Relaxed surfaces of Ti5CN3 (R3)

Miller indices refer to the conventional cell with roughly a = 7.9 Å, c = 36.4 Å. A slab's termination, or an adsorbate's site, needn't be the most stable one. Unless it was free, the lattice is the bulk crystal's, which may come from another functional.

A (3 -1 -2 10) slab (35 C, 105 N and 175 Ti atoms), relaxed in PBEsol with the first 63 atoms held:
315
Lattice="15.1902 0 0 -4.1174 20.5147 0 0 0 23.3422" pbc="T T F"
Ti 2.909 0.58 11.582
Ti 5.849 1.179 11.57
Ti 14.579 2.846 11.638
Ti 10.517 8.175 11.637
Ti 9.917 11.171 11.639
Ti 0.576 12.271 11.628
Ti 12.195 14.723 11.638
Ti -0.022 15.286 11.638
N -1.744 16.406 11.649
Ti 8.719 16.977 11.579
N -2.344 19.349 11.637
Ti 5.17 19.256 11.65
Ti 0.039 0.008 11.749
N 7.593 0.01 11.676
C 13.426 1.17 11.666
N 1.184 1.762 11.653
N 4.092 2.33 11.704
Ti 11.72 2.351 11.684
N 7.008 2.918 11.673
Ti 2.399 3.466 11.677
Ti 5.247 4.086 11.696
C 12.857 4.109 11.665
Ti 8.107 4.709 11.656
N 3.469 5.278 11.658
Ti 11.118 5.364 11.672
N 6.42 5.862 11.665
Ti 14.004 5.859 11.673
Ti 1.791 6.45 11.693
N 9.32 6.452 11.699
Ti 4.633 7.018 11.662
C 12.268 7.029 11.662
Ti 7.556 7.559 11.686
N 2.881 8.179 11.653
N 5.829 8.792 11.672
Ti 13.364 8.818 11.656
Ti 1.193 9.454 11.672
Ti 4.042 9.957 11.691
C 11.636 9.957 11.691
N -0.569 10.565 11.654
Ti 6.917 10.623 11.669
N 2.297 11.169 11.675
N 5.236 11.725 11.667
Ti 12.809 11.662 11.679
N 8.139 12.285 11.685
Ti 3.57 12.844 11.655
C 11.079 12.889 11.673
Ti 6.397 13.5 11.732
Ti 9.292 14.06 11.692
N 4.642 14.653 11.658
N 7.537 15.242 11.673
C 10.489 15.83 11.673
Ti 2.962 15.9 11.663
N 1.138 16.972 11.68
N 4.062 17.579 11.668
Ti 11.656 17.599 11.732
Ti -0.625 18.167 11.677
N 6.961 18.165 11.684
Ti 2.289 18.777 11.683
C 9.91 18.759 11.656
N 0.551 19.943 11.692
Ti 8.221 19.875 11.695
Ti 8.644 1.735 11.751
Ti 5.832 16.4 11.772
C 9.284 6.433 7.35
C 8.701 9.356 7.346
C 8.125 12.306 7.345
C 6.965 18.181 7.327
C 10.478 0.591 7.373
N 13.472 1.145 7.373
N 1.162 1.725 7.4
N 4.068 2.338 7.439
N 6.952 2.947 7.382
C 9.896 3.501 7.381
N 12.878 4.105 7.397
N 0.571 4.682 7.404
N 3.498 5.261 7.386
N 12.285 7.067 7.364
N -0.004 7.598 7.424
N 2.908 8.213 7.392
N -0.617 10.525 7.396
N 2.302 11.138 7.439
N 5.178 11.731 7.361
N -1.204 13.476 7.391
N 1.755 14.082 7.415
C 7.494 15.236 7.383
N 10.523 15.84 7.356
N -1.783 16.46 7.395
N 1.134 17.006 7.429
N 4.027 17.541 7.388
N 0.487 19.916 7.401
N 3.426 20.507 7.376
Ti 8.702 1.717 7.453
Ti 11.654 2.366 7.516
Ti 8.219 4.572 7.542
Ti 11.15 5.27 7.52
Ti -1.135 5.834 7.548
Ti 7.63 7.613 7.527
Ti 10.468 8.092 7.493
Ti 9.788 11.108 7.462
Ti -2.164 11.745 7.544
Ti 6.402 13.433 7.513
Ti 9.225 14.124 7.5
Ti 5.815 16.521 7.495
Ti 8.68 16.926 7.514
Ti 8.048 20.01 7.477
Ti -0.026 0.162 7.553
Ti 2.984 0.687 7.587
Ti 5.869 1.15 7.591
Ti 14.587 2.981 7.578
Ti 2.289 3.56 7.583
Ti 5.161 3.974 7.574
Ti 1.686 6.432 7.558
Ti 4.431 6.982 7.584
Ti -1.644 8.661 7.569
Ti 1.146 9.345 7.604
Ti 3.94 10.041 7.577
Ti 6.938 10.65 7.561
Ti 0.581 12.32 7.601
Ti 3.419 12.822 7.59
Ti -2.888 14.785 7.564
Ti -0.041 15.225 7.586
Ti 2.785 15.91 7.581
Ti -3.514 17.508 7.569
Ti -0.518 18.1 7.586
Ti 2.298 18.782 7.572
Ti 5.161 19.34 7.562
Ti 10.503 0.569 9.526
N -0.581 2.956 9.549
Ti 9.924 3.549 9.528
C 11.094 5.268 9.543
N 7.554 7.613 9.549
C 10.491 8.195 9.544
N -1.731 8.768 9.542
Ti 8.714 9.356 9.479
C 9.908 11.132 9.523
N -2.337 11.726 9.524
Ti 5.196 11.674 9.549
Ti -1.195 13.489 9.519
Ti 1.75 14.085 9.521
C 9.295 14.06 9.538
N -2.932 14.654 9.549
Ti 10.461 15.757 9.544
C 8.72 16.999 9.544
Ti 9.857 18.752 9.55
C 8.137 19.937 9.538
N 2.903 0.574 9.563
N 5.828 1.172 9.562
Ti 13.356 1.205 9.567
Ti 1.19 1.827 9.589
Ti 4.056 2.339 9.609
C 11.623 2.339 9.575
Ti 6.955 2.965 9.582
N 2.307 3.542 9.587
Ti 12.797 4.043 9.583
N 5.234 4.087 9.564
Ti 0.585 4.68 9.566
N 8.148 4.654 9.554
Ti 3.538 5.247 9.58
Ti 6.406 5.882 9.606
Ti 9.31 6.434 9.588
N 4.652 7.033 9.557
Ti 12.205 7.081 9.554
Ti 0.014 7.613 9.579
Ti 2.937 8.239 9.585
N 1.144 9.363 9.583
N 4.047 9.964 9.568
Ti 11.649 9.975 9.61
Ti -0.608 10.535 9.603
N 6.957 10.546 9.571
Ti 2.296 11.157 9.612
N 0.557 12.328 9.602
Ti 8.205 12.251 9.586
N 3.467 12.894 9.587
Ti 11.093 12.889 9.628
Ti 4.544 14.635 9.638
N -0.018 15.228 9.602
Ti 7.583 15.244 9.579
N 2.892 15.831 9.578
Ti -1.728 16.372 9.587
Ti 1.139 16.977 9.616
Ti 4.006 17.612 9.565
N -0.613 18.178 9.568
Ti 6.985 18.248 9.575
N 2.298 18.765 9.565
Ti -2.323 19.342 9.585
N 5.203 19.35 9.577
Ti 0.54 19.926 9.599
Ti 3.452 20.479 9.594
Ti 5.835 8.768 9.659
Ti 1.126 1.824 13.747
Ti 7.066 2.974 13.738
Ti 12.858 4.092 13.699
Ti 3.479 5.278 13.75
Ti 9.3 6.389 13.73
Ti 2.898 8.217 13.693
Ti 5.837 8.802 13.681
Ti -0.627 10.478 13.737
Ti 8.108 12.323 13.74
Ti 4.615 14.646 13.719
Ti 0.572 19.869 13.736
Ti 3.538 20.484 13.74
C 0.022 0.002 13.794
Ti 10.512 0.588 13.803
Ti 13.415 1.177 13.781
N 8.77 1.755 13.751
N 11.647 2.339 13.778
Ti 4.09 2.393 13.762
C -0.588 2.934 13.796
N 2.354 3.516 13.767
Ti 9.941 3.526 13.836
N 5.266 4.094 13.766
Ti 0.575 4.7 13.838
N 8.185 4.683 13.765
N 11.079 5.276 13.795
C -1.161 5.868 13.779
Ti 6.429 5.879 13.768
N 1.763 6.456 13.766
N 4.666 7.043 13.791
Ti 12.333 6.987 13.785
Ti 0.025 7.632 13.845
N 7.594 7.633 13.77
C 13.412 8.793 13.789
N 1.161 9.401 13.784
Ti 8.682 9.372 13.823
N 4.086 9.955 13.806
Ti 11.708 9.983 13.78
N 6.999 10.546 13.767
Ti 2.373 11.108 13.775
C -2.332 11.73 13.792
Ti 5.238 11.706 13.781
N 3.467 12.914 13.761
Ti 11.128 12.96 13.765
Ti -1.161 13.463 13.793
N 6.407 13.49 13.771
Ti 1.74 14.071 13.789
N 9.325 14.059 13.806
C -2.894 14.645 13.787
Ti 7.559 15.2 13.777
N 2.88 15.798 13.754
Ti 10.531 15.79 13.755
Ti -1.812 16.437 13.767
N 5.804 16.401 13.777
Ti 1.185 17.042 13.767
Ti 4.04 17.567 13.761
C 11.646 17.577 13.816
N -0.576 18.157 13.774
Ti 6.934 18.201 13.75
N 2.312 18.764 13.772
Ti 9.924 18.796 13.761
Ti -2.363 19.29 13.787
N 5.228 19.328 13.764
N 8.133 19.914 13.793
Ti 5.98 1.189 15.73
Ti 8.74 1.752 15.745
Ti 5.35 4.165 15.748
Ti 5.803 16.401 15.741
Ti 0.052 0.079 15.824
Ti 2.906 0.558 15.801
Ti 11.597 2.246 15.78
Ti -0.524 2.86 15.847
Ti 2.321 3.559 15.786
Ti 8.175 4.663 15.771
Ti 10.981 5.386 15.773
Ti 1.745 6.377 15.798
Ti 4.712 6.889 15.768
Ti 7.722 7.568 15.753
Ti 10.494 8.263 15.808
Ti 13.36 8.795 15.831
Ti 1.069 9.49 15.796
Ti 4.065 10.141 15.796
Ti 7.111 10.654 15.762
Ti 9.939 11.08 15.806
Ti 12.823 11.699 15.818
Ti 3.466 12.924 15.751
Ti 6.386 13.503 15.762
Ti 9.274 13.918 15.773
Ti 2.888 15.796 15.754
Ti 8.556 16.941 15.805
Ti -0.597 18.057 15.784
Ti 2.442 18.678 15.766
Ti 5.246 19.335 15.761
Ti 8.058 19.969 15.778
N 10.503 0.581 15.915
N 6.987 2.912 15.942
N 9.971 3.525 15.936
N 6.43 5.893 15.946
Ti -1.133 5.969 15.853
N 9.345 6.452 15.919
N 5.258 11.692 15.947
N 8.161 12.309 15.928
Ti 0.606 12.36 15.864
N 1.777 14.075 15.949
Ti -2.825 14.57 15.851
N 4.655 14.652 15.916
Ti 0.059 15.222 15.855
Ti -3.431 17.609 15.87
N 4.081 17.575 15.918
N 3.44 20.506 15.933
N 13.398 1.164 15.997
C 1.226 1.756 15.973
C 0.584 4.692 15.979
N 3.555 5.268 15.969
N 12.238 7 15.97
C 0.04 7.635 15.984
N 8.721 9.374 15.959
N 11.641 9.961 15.968
C -0.585 10.571 15.957
N 2.358 11.13 15.964
N 11.046 12.924 15.957
C -1.158 13.485 15.964
N 7.593 15.237 15.959
C -1.765 16.406 15.994
N 1.194 17.026 15.967
N 7.01 18.163 15.953
C -2.316 19.343 16.005

A (2-1-16) slab (28 C, 84 N and 140 Ti atoms), relaxed in PBEsol with the first 94 atoms held:
252
Lattice="13.6979 0 0 4.566 14.4877 0 0 0 27.8462" pbc="T T F"
Ti 11.415 3.17 11.545
Ti 11.655 6.137 11.599
N 14.02 13.399 11.607
N 9.771 1.847 11.717
Ti 12.019 9.14 11.689
C 10.106 4.837 11.812
Ti 12.341 12.167 11.813
Ti 8.479 3.494 11.905
N 10.448 7.829 11.882
Ti 8.184 0.56 12.002
N 10.787 10.745 12.003
N 11.092 13.714 12.089
N 6.849 2.164 12.2
Ti 8.8 6.472 12.156
Ti 9.132 9.418 12.194
Ti 5.279 0.782 12.342
C 7.172 5.155 12.268
N 7.496 8.131 12.345
Ti 9.435 12.378 12.298
Ti 5.62 3.873 12.487
N 7.816 11.065 12.495
Ti 5.888 6.819 12.645
Ti 6.186 9.735 12.573
N 8.145 14.028 12.573
Ti 6.504 12.717 12.657
C 4.239 5.448 12.75
N 4.566 8.436 12.833
Ti 2.283 1.05 12.926
Ti 2.617 4.171 12.96
Ti 3.004 7.046 12.994
N 4.914 11.376 12.976
N 5.231 14.333 13.04
Ti 3.331 10.099 13.132
C 15 5.777 13.224
Ti 13.005 1.426 13.313
Ti 17.304 12.999 13.251
Ti 13.297 4.49 13.434
N 15.642 11.659 13.406
N 11.415 0.158 13.508
Ti 13.698 7.39 13.515
N 11.736 3.097 13.636
Ti 14.04 10.404 13.63
C 12.073 6.082 13.692
Ti 14.354 13.285 13.691
Ti 10.162 1.745 13.802
Ti 10.464 4.754 13.854
N 12.734 11.959 13.87
N 8.48 0.463 13.988
Ti 10.718 7.658 13.976
Ti 11.029 10.726 14.094
C 9.132 6.347 14.195
Ti 11.415 13.591 14.194
Ti 7.083 2.044 14.281
Ti 7.465 5.07 14.339
N 9.451 9.376 14.256
N 9.748 12.287 14.375
N 5.541 0.768 14.456
Ti 7.878 7.972 14.457
Ti 8.186 10.975 14.506
N 5.889 3.702 14.564
Ti 8.55 13.999 14.626
C 6.202 6.686 14.65
Ti 4.229 2.399 14.807
N 2.605 1.07 14.921
Ti 4.566 5.328 14.858
Ti 4.806 8.296 14.912
N 2.922 4.005 15.03
Ti 5.17 11.299 15.002
C 3.257 6.996 15.125
Ti 5.493 14.325 15.126
Ti 15.328 5.652 15.218
N 3.599 9.988 15.195
Ti 1.336 2.718 15.315
N 17.636 12.903 15.316
N 13.375 1.385 15.402
N 13.698 4.323 15.513
Ti 15.649 8.631 15.469
Ti 15.981 11.577 15.507
Ti 11.718 0.049 15.611
C 14.021 7.313 15.582
Ti 12.128 2.94 15.656
N 14.345 10.29 15.658
Ti 12.469 6.032 15.8
N 14.665 13.224 15.808
N 10.428 1.699 15.886
Ti 13.035 11.893 15.886
Ti 8.787 0.388 15.97
Ti 12.736 8.977 15.958
C 11.088 7.607 16.063
N 11.415 10.595 16.147
Ti 9.132 3.209 16.239
Ti 9.466 6.33 16.273
Ti 9.853 9.205 16.307
N 11.763 13.534 16.289
Ti 10.458 3.462 7.382
N 12.697 10.708 7.365
C 9.005 2.153 7.518
N 9.326 5.094 7.578
Ti 10.824 6.443 7.642
N 9.649 8.036 7.684
Ti 11.293 9.415 7.703
Ti 7.347 0.851 7.752
Ti 11.566 12.214 7.809
C 6.112 2.399 7.913
Ti 7.771 3.713 7.937
N 10.013 10.974 7.864
N 10.403 13.922 7.852
Ti 8.149 6.709 8.075
Ti 8.513 9.689 8.185
Ti 4.539 1.007 8.331
N 7.135 11.229 8.268
Ti 8.754 12.602 8.264
N 7.46 14.197 8.343
C 3.223 2.68 8.424
Ti 4.768 3.969 8.361
N 3.612 5.693 8.51
Ti 5.093 6.998 8.528
N 3.96 8.604 8.632
Ti 5.488 10.023 8.65
Ti 1.658 1.318 8.681
Ti 5.916 12.919 8.734
N 13.663 0.013 8.814
N 4.254 11.565 8.772
C 14.038 2.972 8.902
Ti 1.951 4.319 8.853
N 14.374 5.993 8.998
Ti 2.298 7.284 9
N 14.72 8.909 9.116
Ti 16.316 10.22 9.092
Ti 13.447 10.536 9.127
Ti 12.565 1.667 9.238
N 15.062 11.894 9.176
Ti 16.759 13.079 9.176
C 11.094 3.232 9.305
Ti 12.788 4.662 9.271
Ti 13.138 7.604 9.253
N 11.421 6.287 9.499
Ti 9.443 1.984 9.587
N 11.782 9.241 9.644
Ti 13.748 13.325 9.625
Ti 9.832 4.89 9.715
N 12.092 12.173 9.727
Ti 10.177 7.94 9.842
C 8.131 3.594 9.917
Ti 10.469 10.849 9.982
Ti 10.716 13.799 10.026
Ti 6.431 2.316 10.145
N 8.8 9.546 10.137
Ti 6.822 5.217 10.205
N 9.116 12.499 10.214
N 4.865 0.951 10.315
Ti 7.184 8.254 10.323
C 5.191 3.921 10.381
Ti 7.498 11.158 10.439
Ti 7.851 14.105 10.527
Ti 3.585 2.593 10.553
N 5.871 9.824 10.58
Ti 3.856 5.499 10.69
N 6.192 12.793 10.679
Ti 4.175 8.562 10.812
C 2.27 4.187 10.883
Ti 4.57 11.439 10.921
Ti 14.321 2.919 11.042
N 2.581 7.216 10.95
Ti 4.848 14.397 10.998
N 16.592 10.134 11.073
N 12.743 1.551 11.235
Ti 14.716 5.81 11.163
Ti 14.997 8.822 11.223
N 16.973 13.085 11.152
C 13.045 4.537 11.305
Ti 15.387 11.819 11.344
Ti 11.075 0.253 11.488
N 7.515 1.991 16.383
Ti 10.158 12.231 16.411
Ti 5.895 0.68 16.531
Ti 6.173 3.578 16.605
C 8.16 7.941 16.563
Ti 6.472 6.652 16.726
N 8.781 13.819 16.704
N 4.559 2.309 16.817
Ti 6.881 9.565 16.834
Ti 2.919 0.946 16.941
N 4.908 5.253 16.94
Ti 7.161 12.51 16.909
C 5.242 8.264 17.013
Ti 3.296 3.913 17.094
Ti 3.63 6.924 17.166
N 5.889 14.116 17.165
N 1.646 2.595 17.288
Ti 3.882 9.832 17.283
Ti 13.718 1.253 17.449
Ti 4.205 12.863 17.372
Ti 13.987 4.203 17.544
C 15.996 8.507 17.514
Ti 14.326 7.226 17.646
N 16.323 11.521 17.573
N 12.421 2.913 17.746
N 16.638 14.442 17.66
Ti 14.733 10.139 17.755
Ti 15.028 13.127 17.84
Ti 10.837 1.636 17.898
N 12.738 5.846 17.854
C 13.056 8.853 17.956
Ti 11.081 4.548 18.062
Ti 11.408 7.491 18.131
N 9.45 3.214 18.227
Ti 11.631 10.475 18.279
Ti 11.868 13.476 18.316
N 9.774 6.146 18.351
C 10.087 9.166 18.539
N 10.395 12.172 18.517
N 6.164 0.565 18.643
Ti 7.719 2.011 18.55
Ti 8.105 4.883 18.621
Ti 8.44 7.814 18.595
Ti 8.725 10.862 18.71
Ti 9.056 13.74 18.658
Ti 4.833 2.198 18.787
N 6.475 3.54 18.776
Ti 5.271 5.079 18.865
N 6.787 6.467 18.9
Ti 5.626 8.215 19.046
C 7.17 9.486 18.983
N 3.256 0.878 19.108
Ti 5.89 11.152 19.147
N 7.505 12.45 19.057
Ti 6.204 14.023 19.133
Ti 1.954 2.505 19.225
N 3.592 3.856 19.256
Ti 2.271 5.296 19.379
Ti 16.335 8.515 19.543
C 4.262 9.763 19.478
Ti 16.718 11.372 19.535
N 0.381 1.19 19.578
N 4.573 12.754 19.55
Ti 17.111 14.439 19.608
Ti 12.764 2.83 19.707
N 14.404 4.154 19.717
Ti 13.023 5.685 19.811
Ti 13.392 8.723 19.939
C 15.055 10.075 19.951
Ti 13.679 11.547 20.045
Ti 9.636 0.249 20.086
N 11.212 1.445 20.081
Ti 9.887 2.985 20.134
N 11.468 4.428 20.154
Ti 10.295 5.991 20.267
N 11.821 7.333 20.3
N 8.508 1.649 20.377
C 12.16 10.244 20.384
Ti 10.685 8.942 20.473

A (2-1-16) slab (28 C, 84 N and 140 Ti atoms), relaxed in PBEsol with the first 91 atoms held:
252
Lattice="13.6979 0 0 4.566 14.4877 0 0 0 27.7957" pbc="T T F"
N 7.496 3.814 11.515
Ti 9.845 10.952 11.512
Ti 6.186 5.418 11.742
N 7.816 6.748 11.664
N 8.145 9.711 11.742
Ti 10.186 14.044 11.656
Ti 5.888 2.502 11.815
Ti 6.504 8.4 11.826
C 4.239 1.131 11.92
N 4.566 4.119 12.003
N 4.914 7.059 12.145
Ti 6.849 11.221 12.095
Ti 7.183 14.342 12.129
Ti 3.004 2.729 12.163
N 5.231 10.016 12.21
Ti 3.331 5.782 12.301
C 1.302 1.46 12.393
Ti 3.606 8.682 12.42
Ti 3.874 11.596 12.482
Ti 13.297 0.173 12.603
N 15.642 7.342 12.575
Ti 13.698 3.073 12.684
N 15.981 10.328 12.677
Ti 14.04 6.087 12.799
N 16.302 13.268 12.806
C 12.073 1.765 12.862
Ti 14.354 8.968 12.86
Ti 10.464 0.437 13.023
N 12.734 7.642 13.039
Ti 14.728 11.915 12.971
Ti 10.718 3.341 13.146
N 13.046 10.634 13.157
Ti 11.029 6.409 13.263
C 9.132 2.03 13.364
N 9.451 5.059 13.425
Ti 11.415 9.274 13.364
Ti 11.649 12.215 13.45
Ti 7.465 0.753 13.508
N 9.748 7.97 13.544
Ti 7.878 3.654 13.627
N 10.107 10.939 13.625
Ti 8.186 6.658 13.675
N 10.454 13.872 13.733
C 6.202 2.369 13.819
Ti 8.55 9.682 13.795
Ti 4.566 1.011 14.028
Ti 8.795 12.57 13.976
Ti 4.806 3.979 14.081
N 7.171 11.241 14.09
Ti 5.17 6.982 14.172
N 7.488 14.176 14.199
C 3.257 2.679 14.294
Ti 5.493 10.008 14.295
Ti 1.63 1.335 14.387
N 3.599 5.671 14.364
N 3.938 8.586 14.485
Ti 5.901 12.889 14.484
Ti 1.951 4.314 14.638
N 4.243 11.555 14.572
N 13.698 0.006 14.683
Ti 15.981 7.26 14.676
C 14.021 2.996 14.751
N 14.345 5.973 14.828
Ti 16.284 10.219 14.781
Ti 16.694 13.111 14.825
Ti 12.469 1.715 14.969
N 14.665 8.907 14.977
Ti 12.736 4.66 15.128
Ti 13.035 7.576 15.055
Ti 13.353 10.558 15.14
N 14.994 11.87 15.056
C 11.088 3.29 15.233
N 11.415 6.278 15.316
Ti 9.466 2.013 15.442
Ti 13.698 13.38 15.408
Ti 9.853 4.888 15.476
N 11.763 9.217 15.458
N 12.08 12.174 15.523
Ti 10.18 7.941 15.614
C 8.151 3.619 15.706
Ti 10.455 10.84 15.733
Ti 10.722 13.755 15.795
Ti 6.448 2.332 15.916
N 8.793 9.5 15.888
Ti 6.849 5.231 15.997
N 9.132 12.487 15.99
N 4.887 0.939 16.119
Ti 7.191 8.246 16.112
C 5.224 3.924 16.175
Ti 7.505 11.127 16.173
Ti 7.879 14.074 16.285
Ti 8.456 8.254 7.418
N 7.002 7.031 7.5
N 7.391 9.901 7.502
Ti 9.237 14.261 7.544
Ti 8.905 11.166 7.551
C 7.788 12.859 7.56
N 3.558 1.377 7.69
Ti 4.97 2.764 7.695
N 3.877 4.322 7.792
Ti 5.448 5.788 7.831
Ti 5.792 8.656 7.948
Ti 6.121 11.506 7.879
Ti 1.883 0.013 8.032
N 4.175 7.269 7.959
N 4.446 10.22 7.981
C 4.849 13.174 8.072
N 0.627 1.689 8.186
Ti 2.197 2.991 8.193
N 14.657 4.609 8.291
Ti 2.552 5.925 8.292
N 14.982 7.574 8.368
Ti 2.995 8.802 8.358
Ti 17.051 11.882 8.418
Ti 12.735 0.379 8.497
C 15.617 13.457 8.515
N 11.376 2 8.628
Ti 13.088 3.312 8.616
Ti 13.388 6.178 8.729
N 11.771 4.907 8.778
N 12.075 7.85 8.84
Ti 13.69 8.966 8.83
Ti 9.881 0.581 8.919
Ti 14.047 12.218 8.869
C 12.734 13.769 8.986
Ti 10.289 3.652 9.097
N 8.856 5.143 9.224
Ti 10.531 6.483 9.212
Ti 10.728 9.377 9.226
Ti 6.871 0.873 9.349
N 9.13 8.111 9.29
N 9.474 11.09 9.439
Ti 11.056 12.468 9.362
Ti 7.26 3.973 9.49
C 9.808 14.092 9.501
Ti 7.55 6.768 9.561
N 5.886 5.498 9.739
Ti 7.842 9.756 9.682
Ti 8.172 12.762 9.714
Ti 3.855 1.196 9.858
N 6.167 8.478 9.873
Ti 4.18 4.243 9.967
N 2.568 2.897 10.132
Ti 4.554 7.136 10.099
C 6.832 14.348 10.053
Ti 4.818 10.104 10.179
Ti 5.174 13.09 10.203
Ti 1.02 1.483 10.336
N 2.898 5.822 10.258
N 3.257 8.782 10.327
Ti 15.01 4.519 10.427
N 17.285 11.738 10.409
C 13.042 0.228 10.494
Ti 15.36 7.501 10.529
Ti 15.627 10.427 10.662
Ti 15.978 13.36 10.725
Ti 11.674 1.821 10.795
N 14.014 9.094 10.784
Ti 12.084 4.828 10.917
N 14.336 12.036 10.866
C 10.109 0.523 10.967
Ti 12.364 7.813 11.017
N 10.471 3.514 11.062
Ti 13.048 13.667 11.092
N 10.774 6.43 11.181
N 11.087 9.388 11.231
Ti 12.757 10.726 11.183
Ti 8.795 2.148 11.323
N 11.408 12.337 11.347
C 7.171 0.839 11.421
Ti 9.145 5.105 11.396
Ti 9.426 8.065 11.435
Ti 3.622 2.597 16.344
N 5.889 9.804 16.371
Ti 3.879 5.503 16.459
Ti 4.199 8.561 16.542
N 6.197 12.773 16.484
Ti 4.571 11.43 16.626
C 2.287 4.195 16.692
N 2.625 7.203 16.742
Ti 4.841 14.384 16.723
Ti 14.316 2.913 16.837
N 16.621 10.132 16.831
Ti 14.716 5.828 16.924
N 16.964 13.091 16.92
N 12.721 1.539 17.043
Ti 15.042 8.816 16.983
C 13.054 4.537 17.144
Ti 15.369 11.81 17.078
Ti 11.083 0.237 17.23
Ti 11.406 3.181 17.316
Ti 11.673 6.137 17.381
N 14.039 13.398 17.375
N 9.781 1.847 17.501
Ti 12.038 9.123 17.474
C 10.11 4.831 17.617
Ti 12.382 12.133 17.551
Ti 8.183 0.542 17.723
Ti 8.485 3.514 17.705
N 10.46 7.809 17.669
N 10.796 10.749 17.763
N 11.117 13.716 17.841
Ti 8.821 6.471 17.932
Ti 9.141 9.402 17.935
N 6.837 2.153 18.016
Ti 9.458 12.4 18.043
Ti 5.266 0.785 18.126
C 7.15 5.203 18.085
N 7.496 8.13 18.178
N 7.819 11.066 18.286
Ti 5.622 3.924 18.407
Ti 6.118 9.735 18.395
N 8.129 14.04 18.39
Ti 6.425 12.712 18.488
Ti 2.167 1.002 18.626
C 4.184 5.469 18.623
Ti 2.59 4.217 18.729
Ti 5.833 6.875 18.652
Ti 2.958 7.068 18.7
N 4.487 8.482 18.683
Ti 3.315 10.146 18.788
N 4.873 11.374 18.774
Ti 17.262 13.003 18.892
N 5.182 14.334 18.915
Ti 12.941 1.391 19.011
C 15.013 5.782 19.123
Ti 13.309 4.487 19.155
Ti 13.701 7.365 19.206
N 11.414 0.119 19.313
Ti 14.057 10.451 19.256
N 15.658 11.623 19.255
Ti 14.353 13.268 19.337
Ti 10.155 1.656 19.457
N 11.751 3.05 19.5
Ti 10.536 4.777 19.622
C 12.12 6.096 19.565
Ti 10.762 7.704 19.659
Ti 11.104 10.728 19.715
N 12.801 11.9 19.718
N 8.548 0.431 19.807
Ti 11.519 13.559 19.797
Ti 7.064 1.961 19.969
C 9.241 6.388 20.02
N 9.576 9.381 20.136
N 5.667 0.608 20.207
Ti 7.484 5.149 20.188
Ti 7.971 7.99 20.158
Ti 8.374 10.946 20.155
N 9.863 12.273 20.173
N 6.311 3.627 20.277
Ti 8.767 13.903 20.273
C 6.474 6.779 20.5

A (10-14) slab (14 C, 42 N and 70 Ti atoms), relaxed in PBEsol with the first 48 atoms held:
126
Lattice="7.9085 0 0 0 15.1902 0 0 0 25.4779" pbc="T T F"
N 6.212 5.236 10.793
Ti 6.269 12.809 10.821
N 6.745 2.297 10.95
Ti 6.753 9.917 10.914
Ti 7.273 6.917 11.09
N 7.333 14.621 11.09
Ti 0 4.042 11.288
C 0 11.636 11.288
Ti 0.49 1.193 11.403
N 1.128 5.829 11.581
Ti 1.107 13.364 11.558
N 1.724 2.881 11.726
Ti 1.732 10.517 11.712
Ti 2.312 7.556 11.923
Ti 2.84 4.633 12.044
C 2.83 12.268 12.041
Ti 3.38 1.791 12.225
N 3.376 9.32 12.231
N 3.954 6.42 12.356
Ti 3.954 14.004 12.364
N 4.518 3.469 12.504
Ti 4.432 11.118 12.495
Ti 5.067 8.107 12.655
C 5.644 12.857 12.823
Ti 5.657 5.247 12.859
Ti 6.26 2.399 13.006
N 6.789 7.008 13.149
Ti 6.868 14.579 13.135
N 7.348 4.092 13.336
Ti 7.332 11.72 13.311
N 0 1.184 13.438
Ti 0.584 5.849 13.513
Ti 0 8.644 13.54
C 0.567 13.426 13.608
Ti 1.158 2.909 13.685
N 1.682 7.593 13.927
Ti 1.665 0.039 13.999
N 2.239 4.668 14.098
Ti 2.303 12.339 14.119
N 2.825 1.774 14.204
Ti 2.912 9.288 14.241
Ti 3.365 6.407 14.401
C 3.389 14.027 14.379
Ti 3.954 3.493 14.558
N 3.954 11.078 14.565
N 4.523 8.179 14.705
Ti 4.487 0.583 14.762
Ti 5.127 12.836 14.78
C 2.022 8.728 7.312
Ti 1.981 1.198 7.592
N 2.971 2.824 7.717
Ti 2.969 10.433 7.706
Ti 2.485 13.491 7.726
N 3.487 15.169 7.821
Ti 3.458 7.631 7.871
N 3.99 12.284 7.901
Ti 3.99 4.389 8.13
C 4.593 9.303 8.08
Ti 4.59 1.658 8.29
N 5.684 3.48 8.405
Ti 5.113 14.044 8.398
Ti 5.639 11.142 8.537
N 6.261 0.552 8.575
Ti 6.259 8.212 8.736
N 6.789 12.863 8.717
Ti 6.838 5.163 8.905
C 7.315 9.897 8.897
Ti 7.255 2.31 9.019
N 7.843 6.932 9.018
Ti 1.161 8.693 9.087
Ti 7.809 14.575 9.112
N 0.526 4.083 9.213
Ti 0.489 11.653 9.257
N 1.133 1.166 9.374
N 1.718 13.448 9.519
Ti 1.623 5.832 9.626
C 2.245 10.468 9.649
Ti 2.147 2.988 9.671
N 2.812 7.546 9.797
Ti 2.788 15.184 9.894
N 3.372 4.639 10.008
Ti 3.336 12.179 10.007
Ti 3.947 9.303 10.209
Ti 4.452 6.394 10.371
Ti 5.108 3.545 10.526
C 5.09 11.086 10.483
N 5.673 8.149 10.648
Ti 5.658 0.572 10.669
N 5.096 5.264 14.861
N 5.642 2.35 14.984
Ti 6.171 7.072 15.117
Ti 5.648 9.935 15.058
C 6.199 14.601 15.175
Ti 6.756 4.078 15.306
N 6.791 11.643 15.322
Ti 7.284 1.121 15.439
N 7.37 8.751 15.473
Ti 7.905 13.411 15.624
Ti 0.576 10.481 15.882
C 1.138 0.037 16.002
Ti 1.234 7.69 16.046
Ti 1.85 4.691 16.111
N 1.733 12.231 16.208
Ti 2.375 1.787 16.258
N 2.319 9.331 16.299
Ti 2.801 14.063 16.404
N 2.835 6.41 16.464
Ti 3.378 10.962 16.463
Ti 4.011 8.172 16.64
N 3.423 3.554 16.659
Ti 4.487 5.337 16.742
C 3.943 0.601 16.83
Ti 5.082 2.321 16.935
N 5.052 9.961 17.096
Ti 6.221 11.633 17.244
Ti 5.687 14.659 17.175
N 5.602 6.976 17.265
Ti 6.804 8.771 17.368
C 6.754 1.199 17.603
Ti 7.829 2.919 17.558
Ti 7.247 5.976 17.561
N 0.318 7.461 17.825
N 7.793 10.593 17.794
N 7.267 13.417 17.759
Ti 0.429 15.162 17.878
Ti 0.902 12.219 18.001
